Relaxed structures: WSe2 on SnSe2

In the stack, the two sheets are strained by up to about 3% to share a cell.

The stack (Se14Sn3W4), relaxed in r2SCAN+rVV10:
21
Lattice="6.6122 0 0 3.3061 5.7263 0 0 0 24.0096" pbc="T T F"
Se 5.511 1.909 6.999
Se 8.816 3.818 6.999
Se 5.509 5.725 6.998
Sn 0 0 8.577
Sn 3.306 1.908 8.579
Sn 6.612 3.818 8.577
Se 4.405 0.002 10.161
Se 1.106 1.908 10.159
Se 4.407 3.816 10.162
Se 3.616 2.078 13.672
Se 6.919 2.08 13.68
Se 5.272 4.944 13.674
Se 8.578 4.94 13.677
W 0.31 0.17 15.343
W 3.617 0.17 15.342
W 1.963 3.032 15.343
W 5.268 3.034 15.343
Se 3.616 2.079 17.009
Se 6.922 2.079 17.01
Se 5.27 4.942 17.009
Se 8.576 4.942 17.01
